Relaxed crystal structures

Ca3Ga2O6 (P21), relaxed in HSE06:
{"group": "P2_1", "cell": {"a": 6.761, "b": 4.672, "c": 13.684, "beta": 128.67}, "sites": [["Ga", "2a", 0.0074, 0.0733, 0.0759], ["Ga", "2a", -0.0186, 0.08, 0.5736], ["O", "2a", 0.0246, 0.4804, 0.0661], ["O", "2a", -0.1288, 0.4402, 0.4951], ["O", "2a", 0.295, 0.0115, 0.2373], ["O", "2a", 0.2512, 0.0771, 0.7375], ["O", "2a", 0.7154, 0.032, 0.0553], ["O", "2a", 0.7041, 0.0083, 0.5715], ["Ca", "2a", 0.432, 0.5227, 0.2641], ["Ca", "2a", 0.7072, 0.5457, 0.0931], ["Ca", "2a", 0.7153, 0.5265, 0.602]]}
